Relaxed crystal structures

ReO2F3 (Cmce), relaxed in r2SCAN+rVV10:
{"group": "Cmce", "cell": {"a": 11.027, "b": 9.81, "c": 13.332}, "sites": [["Re", "8d", 0.2334, 0, 0], ["Re", "8f", 0, 0.1764, 0.3211], ["O", "16g", 0.1186, 0.2439, 0.2608], ["O", "16g", 0.1389, 0.0693, 0.084], ["F", "8f", 0, 0.007, 0.2619], ["F", "8f", 0, 0.2075, 0.9304], ["F", "16g", 0.1174, 0.071, 0.4178], ["F", "16g", 0.228, 0.1542, 0.5718]]}

Na2BSO4F3 (P-1), relaxed in r2SCAN+rVV10:
{"group": "P-1", "cell": {"a": 6.507, "b": 6.516, "c": 6.524, "alpha": 85.02, "beta": 65.57, "gamma": 84.23}, "sites": [["Na", "2i", 0.2292, 0.4082, 0.2595], ["Na", "2i", 0.2314, 0.851, 0.8898], ["B", "2i", 0.3285, 0.8844, 0.3623], ["S", "2i", 0.2756, 0.3543, 0.7702], ["O", "2i", 0.148, 0.2071, 0.9507], ["O", "2i", 0.1515, 0.4463, 0.6402], ["O", "2i", 0.3606, 0.5078, 0.8616], ["O", "2i", 0.4824, 0.2314, 0.598], ["F", "2i", 0.1607, 0.9198, 0.5745], ["F", "2i", 0.2524, 0.7739, 0.2363], ["F", "2i", 0.3996, 0.0739, 0.2427]]}

NaVO2F2 (P21), relaxed in r2SCAN+rVV10:
{"group": "P2_1", "cell": {"a": 6.326, "b": 3.525, "c": 7.091, "beta": 109.83}, "sites": [["Na", "2a", 0.128, 0, 0.2139], ["V", "2a", 0.3633, 0.0377, 0.7851], ["O", "2a", 0.2114, 0.041, 0.556], ["O", "2a", 0.4067, 0.5122, 0.8603], ["F", "2a", 0.1227, 0.9991, 0.889], ["F", "2a", 0.3586, 0.4989, 0.2453]]}

SbOF (Pnma), relaxed in r2SCAN+rVV10:
{"group": "Pnma", "cell": {"a": 8.861, "b": 4.074, "c": 5.36}, "sites": [["Sb", "4c", 0.0718, 0.25, 0.2188], ["O", "4c", 0.4426, 0.25, 0.5891], ["F", "4c", 0.2666, 0.25, 0.0428]]}

BaAl(BO3)F2 (P-62c), relaxed in r2SCAN+rVV10:
{"group": "P-62c", "cell": {"a": 4.87, "c": 9.27}, "sites": [["Ba", "2a", 0, 0, 0], ["Al", "2c", "1/3", "2/3", 0.25], ["B", "2d", "2/3", "1/3", 0.25], ["O", "6h", 0.381, 0.0557, 0.25], ["F", "4f", "1/3", "2/3", 0.0519]]}

BaGa(BO3)F2 (P63/m), relaxed in r2SCAN+rVV10:
{"group": "P6_3/m", "cell": {"a": 4.876, "c": 9.462}, "sites": [["Ba", "2b", 0, 0, 0], ["Ga", "2c", "1/3", "2/3", 0.25], ["B", "2d", "2/3", "1/3", 0.25], ["O", "6h", 0.3735, 0.0653, 0.25], ["F", "4f", "1/3", "2/3", 0.0435]]}

LaOF (R-3m), relaxed in r2SCAN+rVV10:
{"group": "R-3m", "cell": {"a": 4.035, "c": 20.137}, "sites": [["La", "6c", 0, 0, 0.2421], ["O", "6c", 0, 0, 0.1226], ["F", "6c", 0, 0, 0.3704]]}

Te2O3F2 (P-1), relaxed in r2SCAN+rVV10:
{"group": "P-1", "cell": {"a": 5.073, "b": 6.225, "c": 6.821, "alpha": 98.32, "beta": 110.6, "gamma": 92.58}, "sites": [["Te", "2i", 0.1189, 0.4026, 0.2151], ["Te", "2i", 0.364, 0.0279, 0.7552], ["O", "2i", 0.0104, 0.8726, 0.7044], ["O", "2i", 0.14, 0.6838, 0.0665], ["O", "2i", 0.3874, 0.1504, 0.0699], ["F", "2i", 0.1762, 0.4606, 0.708], ["F", "2i", 0.3897, 0.8019, 0.5224]]}

Ba2WO3F4 (Cc), relaxed in r2SCAN+rVV10:
{"group": "Cc", "cell": {"a": 11.388, "b": 9.374, "c": 7.16, "beta": 126.18}, "sites": [["Ba", "4a", 0, 0.118, 0], ["Ba", "4a", 0.207, 0.3254, 0.6707], ["W", "4a", 0.3832, 0.0311, 0.548], ["O", "4a", 0.0606, 0.4077, 0.1779], ["O", "4a", 0.2831, 0.1845, 0.3905], ["O", "4a", 0.368, 0.0625, 0.7919], ["F", "4a", 0.0017, 0.1511, 0.3775], ["F", "4a", 0.1876, 0.0833, 0.8912], ["F", "4a", 0.3191, 0.4615, 0.0574], ["F", "4a", 0.4622, 0.1672, 0.1917]]}

LiReO2F4 (P-421m), relaxed in r2SCAN+rVV10:
{"group": "P-42_1m", "cell": {"a": 4.644, "c": 8.764}, "sites": [["Li", "2c", 0, 0.5, 0.08], ["Re", "2c", 0, 0.5, 0.7219], ["O", "4e", 0.2, 0.7, 0.6023], ["F", "4e", 0.1885, 0.6885, 0.9047], ["F", "4e", 0.2195, 0.7195, 0.2402]]}

KRe2O4F7 (P2/c), relaxed in r2SCAN+rVV10:
{"group": "P2/c", "cell": {"a": 5.413, "b": 4.932, "c": 14.883, "beta": 105.39}, "sites": [["K", "2e", 0, 0.1629, 0.25], ["Re", "4g", 0.3737, 0.2563, 0.6085], ["O", "4g", 0.2502, 0.3907, 0.5028], ["O", "4g", 0.3615, 0.0926, 0.9032], ["F", "2f", 0.5, 0.8989, 0.25], ["F", "4g", 0.1183, 0.3799, 0.6682], ["F", "4g", 0.1736, 0.0564, 0.0941], ["F", "4g", 0.4501, 0.4386, 0.3351]]}

CsMoO2F3 (Imma), relaxed in r2SCAN+rVV10:
{"group": "Imma", "cell": {"a": 5.577, "b": 6.311, "c": 14.041}, "sites": [["Cs", "4e", 0, 0.25, 0.6321], ["Mo", "4e", 0, 0.25, 0.1329], ["O", "8i", 0.2376, 0.25, 0.0574], ["F", "4c", 0.25, 0.25, 0.25], ["F", "8h", 0, 0.0432, 0.8347]]}
